Relaxed point defects in AlInAs2 (Pna21)

Each is one defect in a periodic cell, named by the atoms that it adds and removes. Nearby atoms may have rearranged, and its site needn't be the most stable one. Unless it was free, the lattice is the bulk crystal's, which may come from another functional.

One interstitial H atom (Al12As24HIn12, charge +1), loosely relaxed in r2SCAN:
49
Lattice="-7.1766 0 6.8288 0 -8.3086 6.8288 7.1766 8.3086 6.8288" pbc="T T T"
As 0.566 0.859 2.444
Al -0.571 -1.096 3.429
As -0.498 -0.941 5.892
As 3.113 5.119 5.886
As -0.661 -5.306 6.088
As -4.246 1.164 6.081
As 2.929 1.177 6.104
As -0.66 3.019 6.127
In 0.624 -3.146 6.793
In -2.957 -1.014 6.845
Al 4.194 3.143 6.845
Al 0.597 1.037 6.851
As -3.146 -5.071 9.271
As 0.523 0.989 9.299
As -3.086 3.243 9.312
As 4.106 3.245 9.301
As 0.814 -2.735 9.447
As -6.497 -3.042 9.502
As -2.929 -1.106 9.491
As 4.309 -1.062 9.491
As 0.68 5.307 9.466
As 4.269 7.199 9.495
H 0.288 -3.928 10.186
Al 3.019 5.215 10.242
In -4.257 -7.284 10.263
Al -4.162 -3.079 10.284
Al 3.141 -3.036 10.274
Al -0.625 -0.921 10.288
In -4.189 1.065 10.308
In 2.973 1.072 10.273
In 6.552 3.109 10.264
In -0.617 3.157 10.262
In -0.898 -5.646 10.382
As -4.076 -3.191 12.729
As -0.512 -0.916 12.727
As 3.096 5.115 12.701
As -0.491 7.36 12.706
As 2.928 1.159 12.909
As -0.648 3.04 12.9
Al -6.584 -7.277 13.641
In 0.66 -3.082 13.648
Al 4.169 3.131 13.636
Al -3.019 -5.175 13.689
In -2.955 -0.997 13.688
In 4.239 -1.001 13.681
Al 0.592 1.069 13.657
In 0.649 5.194 13.681
As 0.506 0.952 16.11
Al -0.543 -1.032 17.075

One interstitial H atom (Al12As24HIn12, charge -1), loosely relaxed in r2SCAN:
49
Lattice="-7.1766 0 6.8288 0 -8.3086 6.8288 7.1766 8.3086 6.8288" pbc="T T T"
As 0.511 0.909 2.439
Al -0.572 -1.079 3.409
As -0.486 -0.953 5.868
As 3.069 5.127 5.906
As -4.256 1.164 6.039
As 2.915 1.208 5.998
As -0.662 3.016 6.015
As -0.649 -5.266 6.051
In -2.955 -1.015 6.805
Al 0.59 1.054 6.788
Al 4.183 3.15 6.816
In 0.66 -3.114 6.891
As 0.484 0.896 9.234
As -3.048 3.201 9.217
As -3.078 -5.102 9.259
As 4.162 -0.966 9.309
As 4.106 3.241 9.283
As 0.689 5.225 9.438
As -6.53 -3.073 9.478
As 0.835 -3.058 9.53
As -2.901 -1.149 9.454
As 4.258 7.207 9.514
In -4.302 -7.265 10.211
In -0.592 -5.178 10.199
Al -4.174 -3.124 10.191
Al -0.528 -1.127 10.188
In -4.205 1.049 10.187
In 2.895 1.108 10.247
In 6.586 2.991 10.214
In -0.618 3.078 10.223
Al 3.018 5.214 10.221
Al 3.384 -3.047 10.314
H -1.897 5.452 10.948
As -4.089 -3.204 12.648
As -0.492 -0.928 12.65
As 3.073 5.105 12.681
As -0.509 7.384 12.742
As 2.912 1.155 12.901
As -0.652 3.002 12.881
In -2.966 -0.981 13.53
Al -6.589 -7.241 13.644
Al -2.994 -5.178 13.599
In 0.602 -3.116 13.632
Al 4.175 3.129 13.627
In 4.225 -1.019 13.706
Al 0.576 1.037 13.719
In 0.608 5.186 13.662
As 0.42 0.726 16.159
Al -0.906 -1.499 17.224

One interstitial H atom (Al12As24HIn12, atomic moments summing to 0.5 μB), loosely relaxed in r2SCAN:
49
Lattice="-7.1766 0 6.8288 0 -8.3086 6.8288 7.1766 8.3086 6.8288" pbc="T T T"
As 0.529 0.831 2.453
Al -0.586 -1.095 3.414
As -0.515 -0.908 5.863
As 3.089 5.1 5.882
As -0.638 -5.264 6.127
As -4.257 1.152 6.093
As 2.921 1.156 6.115
As -0.684 2.981 6.161
In 0.677 -3.061 6.752
In -2.953 -1.021 6.853
Al 0.588 1.034 6.889
Al 4.184 3.132 6.855
As -3.138 -5.119 9.294
As 0.902 -2.581 9.323
As 0.518 1.037 9.339
As -3.128 3.227 9.336
As 4.108 3.23 9.317
As -6.492 -3.048 9.523
As -2.91 -1.123 9.498
As 4.326 -1.078 9.504
As 0.673 5.318 9.473
As 4.249 7.173 9.501
H 0.213 -3.97 9.859
In -4.245 -7.288 10.276
Al -4.138 -3.118 10.257
Al 3.109 -3.032 10.265
Al -0.592 -0.917 10.273
In -4.232 1.025 10.304
In 2.974 1.05 10.285
In 6.563 3.105 10.297
In -0.646 3.187 10.275
Al 3.004 5.194 10.256
In -0.773 -5.486 10.363
As -4.032 -3.21 12.699
As -0.5 -0.92 12.722
As 3.091 5.1 12.718
As -0.503 7.368 12.722
As 2.937 1.157 12.923
As -0.656 3.043 12.919
In 0.621 -3.123 13.648
Al -6.593 -7.269 13.671
Al -3.019 -5.198 13.716
In -2.945 -1.014 13.697
In 4.218 -1.024 13.687
Al 0.595 1.069 13.67
Al 4.181 3.125 13.676
In 0.642 5.2 13.705
As 0.508 0.952 16.126
Al -0.537 -1.025 17.088
